Relaxed point defects in KIn2Sc3Se6 (C2/m)

Each is one defect in a periodic cell, named by the atoms that it adds and removes. Nearby atoms may have rearranged, and its site needn't be the most stable one. Unless it was free, the lattice is the bulk crystal's, which may come from another functional.

One Se vacancy (In8K4Sc12Se23, charge +2), loosely relaxed in r2SCAN+rVV10:
47
Lattice="5.6554 -5.8796 -7.5745 5.6554 5.8796 -7.5745 7.926 -5.8796 7.5723" pbc="T T T"
Sc 10.2 -1.957 -11.408
Se 11.327 -3.936 -9.906
Se 7.945 -1.968 -9.873
Se 11.337 0.004 -9.874
Se 7.905 1.969 -9.844
In 9.118 -3.849 -7.874
In 12.354 -1.979 -7.888
K 12.486 -5.869 -7.584
K 9.094 -0.049 -7.574
In 5.672 1.976 -7.555
K 5.657 5.844 -7.567
In 15.81 -3.937 -7.494
In 5.69 -1.98 -7.396
Se 10.204 -5.882 -5.279
Se 16.95 -5.88 -5.335
Se 6.796 -3.888 -5.298
Se 13.543 -3.897 -5.273
Se 6.794 -0.045 -5.305
Se 10.244 1.94 -5.285
Se 6.817 3.898 -5.307
Sc 11.329 -7.835 -3.788
Sc 7.934 -5.87 -3.81
Sc 14.743 -5.877 -3.8
Sc 4.475 -3.94 -3.806
Sc 14.68 -1.978 -3.779
Sc 4.474 0 -3.833
Sc 7.952 1.944 -3.821
Sc 11.428 -4.127 -3.665
Sc 7.667 -1.982 -3.664
Sc 11.466 0.2 -3.64
Se 9.089 -3.849 -2.393
Se 9.107 -0.084 -2.417
Se 12.382 -1.983 -2.342
Se 12.489 -9.713 -2.192
Se 8.999 -7.87 -2.246
Se 12.512 -5.939 -2.206
Se 5.552 -1.98 -2.231
Se 2.304 0.045 -2.229
K 10.134 -5.856 -0.013
In 3.355 -1.968 0.045
In 10.169 -1.967 -0.048
In 6.835 -3.924 0.097
Se 11.286 -7.863 2.247
Se 11.324 -3.912 2.242
Se 7.876 -5.884 2.301
Se 7.931 -1.966 2.281
Sc 9.089 -3.887 3.765

One Se vacancy (In8K4Sc12Se23, charge -2), relaxed in r2SCAN+rVV10:
47
Lattice="5.6554 -5.8796 -7.5745 5.6554 5.8796 -7.5745 7.926 -5.8796 7.5723" pbc="T T T"
Sc 10.174 -1.973 -11.454
Se 11.259 -3.899 -9.962
Se 7.906 -1.967 -9.977
Se 7.902 1.96 -9.974
Se 11.319 0 -9.936
In 12.25 -2.05 -7.673
K 9.019 -0.007 -7.676
In 5.768 1.956 -7.714
In 15.796 -3.918 -7.561
In 9.47 -4.34 -6.423
Se 16.96 -5.878 -5.428
Se 6.843 -3.909 -5.373
Se 13.474 -3.909 -5.362
Se 6.857 3.921 -5.37
Se 10.156 -1.815 -5.29
Se 6.773 0.003 -5.347
Se 10.156 1.81 -5.301
Sc 14.694 -5.881 -3.88
Sc 4.519 -3.905 -3.874
Sc 14.74 -1.924 -3.858
Sc 4.508 -0.001 -3.87
Sc 11.274 -7.953 -3.757
Sc 7.952 -5.876 -3.759
Sc 11.27 -3.804 -3.762
Sc 7.882 -1.948 -3.796
Sc 7.883 1.953 -3.796
Sc 11.337 0.004 -3.702
Se 12.367 -5.878 -2.396
Se 5.607 -1.978 -2.38
Se 2.293 -0.002 -2.397
Se 9.007 -7.869 -2.258
Se 9.01 -3.894 -2.265
Se 12.467 -9.79 -2.24
Se 12.463 -1.973 -2.241
Se 9.033 0.002 -2.233
In 13.691 -7.834 -0.154
In 6.619 -3.838 -0.083
K 0.193 -0.002 -0.066
K 6.644 0.008 -0.093
K 10.134 -5.88 -0.048
In 10.136 -1.953 0.003
In 3.843 -1.503 1.196
Se 11.322 -7.864 2.147
Se 11.324 -3.891 2.144
Se 7.864 -5.881 2.219
Se 7.818 -1.969 2.214
Sc 9.08 -3.963 3.714

One Se vacancy (In8K4Sc12Se23, charge -1, atomic moments summing to 0.6 μB), relaxed in r2SCAN+rVV10:
47
Lattice="5.6554 -5.8796 -7.5745 5.6554 5.8796 -7.5745 7.926 -5.8796 7.5723" pbc="T T T"
Sc 10.154 -1.982 -11.445
Se 11.264 -3.898 -9.957
Se 7.903 -1.963 -9.976
Se 7.902 1.962 -9.975
Se 11.291 0.001 -9.93
In 5.758 -1.957 -7.708
In 12.284 -2.032 -7.661
K 9.009 -0.002 -7.66
In 5.759 1.955 -7.706
In 15.801 -3.916 -7.564
In 9.466 -4.358 -6.464
Se 16.97 -5.878 -5.423
Se 6.853 -3.914 -5.358
Se 13.476 -3.91 -5.367
Se 6.861 3.918 -5.356
Se 10.151 -1.843 -5.288
Se 6.771 0.001 -5.33
Se 10.15 1.84 -5.293
Sc 14.69 -5.881 -3.883
Sc 4.498 -3.897 -3.867
Sc 14.734 -1.928 -3.866
Sc 4.502 0 -3.862
Sc 11.294 -7.948 -3.756
Sc 11.293 -3.81 -3.759
Sc 7.883 -1.94 -3.786
Sc 7.884 1.942 -3.788
Sc 7.909 -5.876 -3.723
Sc 11.33 0.004 -3.71
Se 12.384 -5.879 -2.395
Se 5.61 -1.979 -2.377
Se 2.279 0 -2.412
Se 9.013 -7.86 -2.287
Se 9.015 -3.899 -2.289
Se 12.471 -9.789 -2.247
Se 12.469 -1.971 -2.249
Se 9.036 0 -2.234
K 10.139 -5.881 -0.054
In 6.644 -3.844 -0.077
K 0.194 -0.002 -0.063
K 6.662 0.009 -0.096
In 10.141 -1.958 0.003
In 3.831 -1.498 1.137
Se 11.324 -3.891 2.149
Se 11.324 -7.867 2.152
Se 7.858 -5.88 2.221
Se 7.82 -1.968 2.207
Sc 9.076 -3.954 3.708

One Sc vacancy (In8K4Sc11Se24, charge -3), relaxed in r2SCAN+rVV10:
47
Lattice="5.6554 -5.8796 -7.5745 5.6554 5.8796 -7.5745 7.926 -5.8796 7.5723" pbc="T T T"
Sc 10.181 -1.952 -11.368
Se 11.339 -3.926 -9.935
Se 7.924 -1.992 -9.808
Se 11.388 -0.074 -9.818
Se 7.807 1.977 -9.752
In 12.436 -1.989 -7.915
K 19.2 -5.874 -7.552
K 12.501 -5.806 -7.585
K 9.088 0.008 -7.604
In 9.089 -3.918 -7.318
In 5.574 -2.004 -7.298
In 15.863 -3.871 -7.235
Se 6.904 -3.905 -5.405
Se 6.763 -0.008 -5.361
Se 16.891 -5.958 -5.341
Se 10.213 -5.899 -5.299
Se 10.222 -1.948 -5.301
Se 10.199 1.974 -5.325
Se 6.781 3.887 -5.349
Se 13.599 -3.932 -5.232
Sc 7.884 -5.893 -3.854
Sc 11.314 -7.871 -3.786
Sc 11.314 -3.915 -3.788
Sc 7.904 -1.968 -3.819
Sc 14.726 -1.971 -3.762
Sc 4.523 -0.065 -3.796
Sc 11.313 0.031 -3.792
Sc 7.948 1.958 -3.836
Sc 14.742 -5.887 -3.724
Se 9.027 -3.934 -2.351
Se 12.43 -9.789 -2.258
Se 9.059 -7.852 -2.321
Se 12.416 -5.898 -2.273
Se 5.714 -1.918 -2.278
Se 12.406 -1.946 -2.274
Se 9.073 0.015 -2.313
Se 2.284 -0.005 -2.225
In 6.77 -3.872 -0.33
In 13.556 -3.912 -0.253
In 3.472 -1.997 -0.299
K 10.125 -5.817 0.003
In 10.172 -1.981 0.314
Se 11.26 -7.801 2.272
Se 7.899 -5.869 2.305
Se 11.286 -3.922 2.339
Se 7.909 -1.968 2.319
Sc 9.024 -3.922 3.823

One In vacancy (In7K4Sc12Se24, charge -1), relaxed in r2SCAN+rVV10:
47
Lattice="5.6554 -5.8796 -7.5745 5.6554 5.8796 -7.5745 7.926 -5.8796 7.5723" pbc="T T T"
Sc 10.156 -1.97 -11.348
Se 7.894 -1.981 -9.868
Se 7.919 1.968 -9.853
Se 11.299 -3.905 -9.849
Se 11.318 -0.004 -9.829
K 5.659 -5.802 -7.579
K 12.45 -5.85 -7.579
In 8.959 -3.86 -7.56
In 15.945 -3.86 -7.568
In 12.444 -1.97 -7.568
K 8.967 -0.052 -7.576
In 5.663 1.879 -7.567
Se 10.162 -5.869 -5.315
Se 16.965 -5.876 -5.307
Se 6.798 -3.886 -5.285
Se 13.601 -3.902 -5.311
Se 10.198 -1.97 -5.291
Se 6.763 -0.013 -5.292
Se 10.18 1.971 -5.325
Se 6.781 3.92 -5.303
Sc 11.317 -7.841 -3.796
Sc 7.908 -5.858 -3.797
Sc 14.709 -5.888 -3.789
Sc 4.538 -3.906 -3.789
Sc 11.346 -3.925 -3.776
Sc 7.927 -1.96 -3.784
Sc 14.747 -1.965 -3.809
Sc 4.533 -0.005 -3.795
Sc 11.337 0.025 -3.786
Sc 7.897 1.951 -3.807
Se 12.448 -9.765 -2.299
Se 9.044 -7.852 -2.292
Se 12.48 -5.888 -2.293
Se 9.063 -3.909 -2.262
Se 5.659 -1.969 -2.251
Se 12.464 -1.96 -2.279
Se 2.28 0.006 -2.277
Se 9.082 0.011 -2.269
K 10.276 -5.926 -0.011
In 6.799 -3.926 -0.009
In 3.371 -1.961 0.006
In 10.207 -1.959 -0.026
Se 7.926 -5.883 2.243
Se 7.93 -1.969 2.244
Se 11.351 -7.859 2.28
Se 11.325 -3.911 2.264
Sc 9.049 -3.907 3.78

One interstitial Se atom (In8K4Sc12Se25, charge -2), loosely relaxed in r2SCAN+rVV10:
49
Lattice="5.6554 -5.8796 -7.5745 5.6554 5.8796 -7.5745 7.926 -5.8796 7.5723" pbc="T T T"
Sc 10.229 -1.951 -11.466
Se 7.916 -1.954 -10.114
Se 7.918 1.959 -10.118
Se 11.354 -3.794 -9.904
Se 11.274 0 -9.865
In 15.926 -3.903 -7.579
In 12.292 -1.977 -7.571
K 9.001 -0.011 -7.562
In 8.949 -3.365 -7.506
In 5.832 -1.965 -7.478
In 5.839 1.952 -7.475
Se 17.053 -5.881 -5.458
Se 13.483 -3.94 -5.411
Se 6.917 -3.939 -5.249
Se 6.77 0 -5.159
Se 6.918 3.942 -5.245
Se 10.243 -1.962 -5.105
Se 10.246 1.962 -5.101
Se 10.234 -5.878 -4.955
Sc 14.679 -2.016 -4.03
Sc 14.735 -5.876 -3.936
Sc 4.575 -3.928 -3.895
Sc 7.951 -1.962 -3.702
Sc 11.38 -0.002 -3.693
Sc 7.947 1.963 -3.704
Sc 11.35 -7.827 -3.637
Sc 7.977 -5.877 -3.638
Sc 11.349 -3.929 -3.638
Sc 4.433 -0.008 -3.448
Se 5.706 -2.096 -2.33
Se 12.54 -9.771 -2.214
Se 12.608 -5.878 -2.191
Se 12.544 -1.991 -2.212
Se 9.115 0.004 -2.187
Se 9.035 -7.867 -2.113
Se 9.038 -3.888 -2.115
Se 3.799 -0.018 -0.456
K 10.268 -5.882 0.017
In 6.641 -3.906 0.005
In 10.267 -1.976 0
K 0.322 -0.005 -0.03
K 6.791 -0.001 -0.044
In 3.276 -2.544 0.073
Se 7.776 -5.881 2.054
Se 11.427 -7.83 2.214
Se 11.426 -3.928 2.211
Se 7.829 -1.933 2.168
Sc 9.022 -3.862 3.544
Se 9.825 -5.879 4.84

One interstitial Se atom (In8K4Sc12Se25, charge -1, atomic moments summing to 0.7 μB), relaxed in r2SCAN+rVV10:
49
Lattice="5.6554 -5.8796 -7.5745 5.6554 5.8796 -7.5745 7.926 -5.8796 7.5723" pbc="T T T"
Sc 10.232 -1.97 -11.463
Se 7.92 -1.943 -10.112
Se 7.918 1.942 -10.107
Se 11.273 -3.901 -9.914
Se 11.294 -0.004 -9.875
Se 9.139 -5.869 -7.585
In 15.889 -3.942 -7.578
In 5.81 -1.954 -7.563
In 12.317 -1.997 -7.602
K 9.068 0.005 -7.602
In 5.817 1.952 -7.563
In 8.902 -3.233 -7.468
Se 17.042 -5.882 -5.431
Se 13.515 -3.901 -5.398
Se 6.873 -0.005 -5.272
Se 6.894 -3.921 -5.218
Se 6.901 3.917 -5.224
Se 10.246 -1.958 -5.089
Se 10.247 1.953 -5.091
Se 10.251 -5.882 -4.988
Sc 14.734 -5.88 -3.951
Sc 14.725 -1.978 -3.951
Sc 4.573 -3.915 -3.884
Sc 4.573 -0.003 -3.883
Sc 11.375 -7.856 -3.65
Sc 7.949 -5.882 -3.658
Sc 11.372 -3.907 -3.65
Sc 7.928 -1.97 -3.677
Sc 11.372 -0.001 -3.674
Sc 7.927 1.963 -3.681
Se 2.253 -0.001 -2.592
Se 5.62 -1.986 -2.336
Se 12.579 -9.787 -2.211
Se 12.594 -5.881 -2.205
Se 12.578 -1.978 -2.207
Se 9.077 -0.002 -2.174
Se 9.038 -7.877 -2.139
Se 9.04 -3.888 -2.139
K 10.214 -5.883 -0.006
In 6.674 -3.891 -0.029
In 10.228 -1.941 -0.003
K 0.246 0 -0.005
K 6.65 -0.004 -0.021
In 3.272 -2.63 0.087
Se 11.415 -7.867 2.131
Se 11.418 -3.899 2.125
Se 7.848 -5.883 2.176
Se 7.862 -1.979 2.178
Sc 9.071 -3.905 3.62

One interstitial K atom (In8K5Sc12Se24, charge +1), relaxed in r2SCAN+rVV10:
49
Lattice="5.6554 -5.8796 -7.5745 5.6554 5.8796 -7.5745 7.926 -5.8796 7.5723" pbc="T T T"
Sc 10.167 -1.957 -11.354
Se 11.325 -3.924 -9.919
Se 7.909 -1.96 -9.924
Se 7.916 1.952 -9.941
Se 11.325 0.003 -9.805
In 15.937 -3.92 -7.595
In 12.407 -2.029 -7.598
K 9.109 -0.005 -7.62
K 12.975 -5.877 -7.531
In 8.602 -3.366 -7.291
In 8.514 3.319 -7.282
Se 6.82 0.004 -5.38
Se 16.987 -5.888 -5.325
Se 13.556 -3.893 -5.264
Se 10.207 -1.982 -5.277
Se 10.198 1.992 -5.277
Se 6.808 -3.963 -5.197
Se 6.795 3.974 -5.169
Se 10.203 -5.872 -5.083
Sc 14.718 -1.954 -3.85
Sc 4.546 -0.002 -3.947
Sc 14.722 -5.879 -3.81
Sc 4.515 -3.931 -3.8
Sc 7.936 -1.96 -3.768
Sc 11.352 0.005 -3.806
Sc 7.928 1.963 -3.754
Sc 11.33 -7.85 -3.707
Sc 11.336 -3.901 -3.707
Sc 7.957 -5.873 -3.641
Se 5.681 -1.976 -2.37
Se 2.252 0.001 -2.427
Se 9.134 0.001 -2.357
Se 12.476 -9.813 -2.26
Se 12.479 -1.942 -2.256
Se 9.058 -7.9 -2.185
Se 9.059 -3.852 -2.192
Se 12.515 -5.874 -2.15
K 4.477 -0.052 -0.445
In 13.532 -7.826 -0.053
In 13.521 -3.948 -0.051
K 10.124 -5.875 0.006
In 6.753 -3.845 -0.029
In 10.273 -1.958 -0.026
K 0.105 -0.002 0.002
Se 11.346 -7.882 2.172
Se 7.874 -5.878 2.205
Se 11.352 -3.878 2.174
Se 7.898 -1.982 2.316
Sc 9.054 -3.928 3.724

One interstitial Sc atom (In8K4Sc13Se24, charge +3), relaxed in r2SCAN+rVV10:
49
Lattice="5.6554 -5.8796 -7.5745 5.6554 5.8796 -7.5745 7.926 -5.8796 7.5723" pbc="T T T"
Sc 10.125 -1.99 -11.342
Se 7.863 -2.052 -9.871
Se 11.404 -0.037 -9.883
Se 11.244 -3.935 -9.827
Se 7.961 1.91 -9.576
K 9.334 -0.472 -7.684
K 5.65 -5.859 -7.557
K 12.547 -5.804 -7.534
In 15.905 -3.921 -7.514
In 12.557 -2.039 -7.495
In 9.037 -3.945 -7.405
Sc 7.789 2.166 -6.803
Se 6.861 0.063 -5.388
Se 10.063 1.927 -5.382
Se 10.192 -5.888 -5.324
Se 6.811 -3.88 -5.255
Se 16.953 -5.865 -5.227
Se 13.646 -3.931 -5.199
Se 10.231 -2.041 -5.249
Se 6.787 3.92 -5.242
Sc 4.507 0.034 -3.862
Sc 11.275 -7.874 -3.821
Sc 7.984 -5.839 -3.759
Sc 11.336 -3.948 -3.781
Sc 8.012 -1.978 -3.771
Sc 11.29 -0.017 -3.796
Sc 14.718 -5.937 -3.733
Sc 4.583 -3.942 -3.738
Sc 14.719 -1.972 -3.747
Sc 7.88 1.952 -3.556
Se 12.402 -9.803 -2.335
Se 9.074 -7.854 -2.257
Se 12.436 -1.959 -2.26
Se 5.692 -1.904 -2.28
Se 2.289 0.03 -2.311
Se 9.089 -0.014 -2.253
Se 12.431 -5.922 -2.224
Se 9.081 -3.905 -2.23
In 3.645 -1.528 -0.46
In 13.054 -3.897 -0.404
In 6.802 -3.957 -0.103
In 13.565 -7.898 -0.041
K 10.117 -5.975 0.057
In 10.101 -1.899 0.142
Se 11.3 -3.904 2.209
Se 7.878 -5.938 2.293
Se 7.899 -1.964 2.28
Se 11.332 -7.903 2.35
Sc 9.001 -3.919 3.728

One interstitial Sc atom (In8K4Sc13Se24, charge +2, atomic moments summing to 0.7 μB), relaxed in r2SCAN+rVV10:
49
Lattice="5.6554 -5.8796 -7.5745 5.6554 5.8796 -7.5745 7.926 -5.8796 7.5723" pbc="T T T"
Sc 10.139 -1.993 -11.338
Se 7.859 -2.057 -9.867
Se 11.4 -0.03 -9.868
Se 11.252 -3.936 -9.819
Se 7.961 1.916 -9.577
K 9.323 -0.481 -7.681
K 5.653 -5.85 -7.557
K 12.549 -5.806 -7.544
In 15.903 -3.925 -7.539
In 12.555 -2.044 -7.522
In 9.06 -3.968 -7.416
Sc 7.804 2.163 -6.795
Se 6.833 0.035 -5.404
Se 10.102 1.93 -5.402
Se 10.199 -5.885 -5.302
Se 6.821 -3.884 -5.256
Se 6.761 3.95 -5.253
Se 16.952 -5.865 -5.233
Se 13.639 -3.933 -5.199
Se 10.228 -2.05 -5.25
Sc 4.52 0.031 -3.851
Sc 11.275 -7.879 -3.817
Sc 7.982 -5.852 -3.754
Sc 11.337 -3.948 -3.764
Sc 8.003 -1.97 -3.768
Sc 11.281 -0.011 -3.805
Sc 14.724 -5.935 -3.725
Sc 4.575 -3.94 -3.733
Sc 14.718 -1.975 -3.746
Sc 7.885 1.966 -3.655
Se 12.402 -9.808 -2.33
Se 5.696 -1.919 -2.277
Se 12.44 -1.947 -2.258
Se 2.271 0.031 -2.32
Se 9.087 -0.012 -2.261
Se 9.07 -7.858 -2.249
Se 12.441 -5.927 -2.222
Se 9.07 -3.902 -2.227
In 3.664 -1.493 -0.428
In 13.024 -3.894 -0.346
In 6.799 -3.95 -0.071
In 13.563 -7.899 -0.023
K 10.12 -5.971 0.054
In 10.104 -1.9 0.119
Se 11.301 -3.913 2.229
Se 11.329 -7.903 2.348
Se 7.877 -5.941 2.28
Se 7.902 -1.958 2.274
Sc 8.997 -3.92 3.726

One interstitial In atom (In9K4Sc12Se24, charge +3), relaxed in r2SCAN+rVV10:
49
Lattice="5.6554 -5.8796 -7.5745 5.6554 5.8796 -7.5745 7.926 -5.8796 7.5723" pbc="T T T"
Sc 10.066 -1.96 -11.238
Se 7.885 1.887 -9.895
Se 11.249 -3.918 -9.789
Se 7.847 -1.974 -9.813
Se 11.283 0.017 -9.783
K 5.693 -5.879 -7.493
K 12.408 -5.884 -7.539
In 15.842 -3.92 -7.504
In 9.054 -3.828 -7.514
In 5.654 -1.977 -7.5
In 12.44 -1.977 -7.522
K 9.048 -0.016 -7.516
In 5.643 1.927 -7.454
Se 16.943 -5.916 -5.285
Se 13.541 -3.925 -5.273
Se 10.194 -5.793 -5.164
Se 6.849 -3.917 -5.246
Se 10.254 -1.973 -5.218
Se 6.816 0.019 -5.249
Se 10.215 1.885 -5.137
Se 6.731 3.914 -5.143
Sc 4.563 -3.981 -3.869
Sc 14.666 -1.97 -3.877
Sc 4.558 0.063 -3.859
Sc 14.65 -5.949 -3.834
Sc 8.035 -1.958 -3.794
Sc 11.357 -7.848 -3.577
Sc 7.886 -5.818 -3.6
Sc 11.374 -3.857 -3.623
Sc 11.373 -0.069 -3.621
Sc 7.879 1.901 -3.586
Se 5.712 -1.968 -2.315
Se 2.248 0.085 -2.295
Se 12.483 -9.804 -2.185
Se 9.038 -7.852 -2.186
Se 12.503 -5.862 -2.18
Se 9.048 -3.871 -2.177
Se 12.526 -1.979 -2.164
Se 9.08 -0.038 -2.175
In 3.376 -1.968 -1.255
In 6.807 -3.954 -0.008
K 10.179 -5.88 0.058
In 10.18 -1.947 0.054
In 3.415 -1.97 1.376
Se 11.328 -7.854 2.301
Se 7.863 -5.865 2.298
Se 11.32 -3.871 2.288
Se 7.839 -1.977 2.285
Sc 8.993 -3.857 3.74

One interstitial In atom (In9K4Sc12Se24, charge +1), relaxed in r2SCAN+rVV10:
49
Lattice="5.6554 -5.8796 -7.5745 5.6554 5.8796 -7.5745 7.926 -5.8796 7.5723" pbc="T T T"
Sc 10.181 -1.961 -11.351
Se 7.938 1.968 -9.964
Se 11.272 -3.982 -9.878
Se 7.921 -1.976 -9.937
Se 11.338 0.007 -9.806
K 5.796 -5.88 -7.572
In 15.926 -3.945 -7.58
In 12.409 -2.01 -7.597
K 9.103 -0.022 -7.622
K 12.764 -5.863 -7.549
In 8.81 -3.451 -7.22
In 8.635 3.327 -7.187
Se 6.843 0.009 -5.364
Se 17.021 -5.889 -5.32
Se 13.562 -3.918 -5.3
Se 6.846 -3.956 -5.193
Se 10.219 -1.974 -5.228
Se 10.197 1.994 -5.231
Se 10.233 -5.864 -5.089
Se 6.829 3.971 -5.145
Sc 4.551 0.005 -4.013
Sc 14.708 -2 -3.918
Sc 14.748 -5.878 -3.831
Sc 4.536 -3.93 -3.811
Sc 11.382 0.004 -3.769
Sc 11.351 -7.819 -3.685
Sc 11.357 -3.92 -3.681
Sc 7.941 -1.936 -3.742
Sc 7.923 1.947 -3.711
Sc 7.984 -5.866 -3.618
Se 2.191 0.006 -2.545
Se 12.501 -9.802 -2.275
Se 5.632 -1.913 -2.329
Se 12.512 -1.946 -2.264
Se 9.135 0.002 -2.303
Se 9.068 -7.901 -2.163
Se 12.556 -5.871 -2.16
Se 9.063 -3.842 -2.173
In 4.048 -0.121 -0.65
In 13.635 -7.866 -0.081
In 13.623 -3.906 -0.097
K 10.187 -5.867 -0.001
In 6.743 -3.85 -0.015
In 10.258 -1.927 -0.01
Se 11.365 -7.893 2.158
Se 7.87 -5.875 2.167
Se 11.369 -3.856 2.164
Se 7.902 -1.949 2.273
Sc 9.043 -3.874 3.656

One interstitial In atom (In9K4Sc12Se24, charge +2, atomic moments summing to 0.7 μB), loosely relaxed in r2SCAN+rVV10:
49
Lattice="5.6554 -5.8796 -7.5745 5.6554 5.8796 -7.5745 7.926 -5.8796 7.5723" pbc="T T T"
Sc 10.157 -1.968 -11.328
Se 11.274 -4.004 -9.85
Se 7.93 -2.006 -9.854
Se 7.947 1.995 -9.877
Se 11.355 0.004 -9.824
K 5.753 -5.876 -7.575
In 15.922 -3.932 -7.579
In 12.467 -1.992 -7.606
K 9.113 -0.019 -7.62
K 12.794 -5.871 -7.549
In 8.835 -3.524 -7.133
Se 6.846 0.011 -5.359
Se 17.005 -5.886 -5.287
Se 13.582 -3.935 -5.29
Se 10.204 -1.985 -5.281
Se 10.188 1.999 -5.284
Se 10.233 -5.873 -5.199
Se 6.827 -3.921 -5.212
Se 6.811 3.949 -5.165
Sc 4.549 0.005 -4.035
Sc 14.705 -2.022 -3.894
Sc 14.755 -5.878 -3.778
Sc 4.513 -3.927 -3.783
Sc 11.391 0.003 -3.788
Sc 11.351 -7.819 -3.722
Sc 7.981 -5.863 -3.67
Sc 11.356 -3.925 -3.722
Sc 7.951 -1.923 -3.74
Sc 7.934 1.935 -3.713
Se 2.181 0.004 -2.538
Se 12.482 -9.797 -2.289
Se 12.49 -1.957 -2.278
Se 5.629 -1.89 -2.29
Se 9.156 0.002 -2.311
Se 9.075 -7.886 -2.209
Se 12.523 -5.868 -2.194
Se 9.073 -3.855 -2.218
In 4.044 -0.112 -0.745
In 13.578 -7.844 -0.067
In 13.582 -3.919 -0.092
K 10.179 -5.867 -0.004
In 6.8 -3.879 -0.019
In 10.257 -1.936 -0.006
In 3.022 -2.464 0.465
Se 11.351 -7.901 2.179
Se 7.892 -5.876 2.199
Se 11.359 -3.852 2.177
Se 7.922 -1.938 2.288
Sc 9.041 -3.855 3.682

Se in place of one K atom (In8K3Sc12Se25, charge +1), relaxed in r2SCAN+rVV10:
48
Lattice="5.6554 -5.8796 -7.5745 5.6554 5.8796 -7.5745 7.926 -5.8796 7.5723" pbc="T T T"
Sc 10.219 -2.017 -11.363
Se 11.34 -3.991 -9.923
Se 7.933 1.978 -9.867
Se 7.945 -2.045 -9.838
Se 11.365 -0.066 -9.816
In 8.828 -4.057 -7.772
In 12.44 -2.106 -7.573
K 9.105 -0.023 -7.6
In 5.7 2.266 -7.573
In 15.996 -4.11 -7.407
Se 6.731 -0.168 -5.455
Se 16.984 -5.939 -5.255
Se 10.193 -2.09 -5.316
Se 10.226 1.936 -5.302
Se 6.824 3.904 -5.311
Se 10.238 -5.933 -5.193
Se 6.802 -4.022 -5.235
Se 13.574 -4.011 -5.219
Sc 11.335 -7.892 -3.79
Sc 14.784 -5.951 -3.75
Sc 7.929 -2.037 -3.787
Sc 14.655 -2.008 -3.808
Sc 11.276 -0.122 -3.848
Sc 4.507 -0.037 -3.803
Sc 7.96 1.982 -3.816
Sc 7.962 -5.979 -3.737
Sc 4.546 -3.992 -3.743
Sc 11.295 -3.927 -3.744
Se 12.479 -9.909 -2.381
Se 2.282 -0.064 -2.359
Se 9.016 -0.055 -2.378
Se 9.072 -7.954 -2.257
Se 9.033 -3.933 -2.264
Se 5.653 -2.007 -2.298
Se 12.447 -1.985 -2.261
Se 12.546 -6.077 -2.065
Se 13.565 -9.966 -0.076
K 10.043 -5.856 -0.007
In 6.773 -3.901 -0.001
In 10.254 -1.86 -0.037
In 3.326 -1.848 0.003
K 6.78 -0.02 -0.003
In 13.338 -7.399 0.197
Se 11.36 -7.883 2.171
Se 7.871 -5.944 2.241
Se 11.364 -3.932 2.214
Se 7.947 -1.998 2.281
Sc 9.108 -3.965 3.703

Se in place of one K atom (In8K3Sc12Se25, charge -1), relaxed in r2SCAN+rVV10:
48
Lattice="5.6554 -5.8796 -7.5745 5.6554 5.8796 -7.5745 7.926 -5.8796 7.5723" pbc="T T T"
Sc 10.297 -2.059 -11.273
Se 7.962 -1.964 -9.891
Se 11.394 -3.956 -9.8
Se 11.412 -0.022 -9.758
Se 7.928 1.948 -9.822
In 15.726 -3.762 -7.709
K 12.577 -5.884 -7.554
In 8.934 -3.966 -7.586
In 12.574 -2.007 -7.585
K 9.004 -0.049 -7.589
In 5.634 2.098 -7.515
Se 17.889 -5.484 -7.282
Se 10.183 -5.873 -5.405
Se 10.217 -1.994 -5.364
Se 10.215 1.956 -5.403
Se 13.636 -3.945 -5.255
Se 6.771 -0.016 -5.311
Se 6.776 3.929 -5.331
Se 6.803 -3.895 -5.237
Se 17.098 -5.888 -5.06
Sc 11.346 -7.844 -3.901
Sc 11.368 -0.02 -3.872
Sc 7.952 1.973 -3.878
Sc 7.943 -5.863 -3.838
Sc 11.332 -3.949 -3.84
Sc 7.966 -1.953 -3.804
Sc 14.745 -1.978 -3.759
Sc 4.541 -0.006 -3.757
Sc 14.623 -5.895 -3.722
Sc 4.621 -3.861 -3.632
Se 12.455 -9.806 -2.407
Se 9.074 -7.812 -2.44
Se 12.458 -2.004 -2.37
Se 12.439 -5.918 -2.292
Se 9.088 -3.918 -2.332
Se 2.263 0 -2.252
Se 9.133 0.032 -2.326
Se 5.728 -1.933 -2.197
In 10.403 -1.846 -0.241
K 10.257 -5.892 -0.011
In 6.905 -3.901 0.003
In 3.291 -1.908 -0.018
In 13.456 -8.267 0.109
Se 7.981 -5.907 2.231
Se 11.388 -3.923 2.317
Se 7.995 -1.968 2.269
Se 11.376 -7.89 2.353
Sc 9.101 -3.921 3.77

Se in place of one K atom (In8K3Sc12Se25, charge -3), relaxed in r2SCAN+rVV10:
48
Lattice="5.6554 -5.8796 -7.5745 5.6554 5.8796 -7.5745 7.926 -5.8796 7.5723" pbc="T T T"
Se 12.466 -1.95 -12.538
Sc 10.176 -1.978 -11.181
Se 7.829 2.048 -9.857
Se 7.828 -2.038 -9.845
Se 11.256 -3.971 -9.749
Se 11.318 0.004 -9.61
In 16.396 -4.257 -7.572
In 8.591 -4.226 -7.551
In 5.681 -2.914 -7.598
In 12.458 -2.057 -7.579
K 8.804 0.024 -7.59
Se 13.64 -3.97 -5.405
Se 10.085 -2.032 -5.421
Se 10.088 2.026 -5.402
Se 10.084 -5.887 -5.298
Se 6.796 -0.001 -5.236
Se 16.988 -5.881 -5.012
Se 6.815 -3.944 -4.981
Sc 14.731 -1.978 -3.978
Sc 11.279 -0.006 -4.032
Sc 11.325 -7.818 -3.889
Sc 11.318 -3.95 -3.893
Sc 4.564 0.002 -3.842
Sc 14.678 -5.877 -3.74
Sc 7.917 -1.939 -3.694
Sc 7.926 1.93 -3.688
Sc 4.516 -3.898 -3.616
Sc 7.963 -5.88 -3.549
Se 12.435 -1.952 -2.612
Se 2.252 0.01 -2.573
Se 12.446 -5.88 -2.345
Se 9.158 -0.006 -2.281
Se 9.158 -7.909 -2.168
Se 9.152 -3.851 -2.174
Se 5.603 -1.912 -2.192
K 10.436 -5.869 0.007
In 6.784 -3.813 -0.005
In 13.565 -3.074 0.018
In 2.745 -1.554 -0.022
In 10.753 -1.592 -0.031
K 6.791 -0.015 -0.002
Se 13.578 -0.036 -0.005
Se 7.923 -5.878 2.028
Se 7.985 -1.911 2.181
Se 11.418 -7.919 2.261
Se 11.415 -3.833 2.272
Sc 9.065 -3.896 3.604
Se 6.774 -3.946 4.964
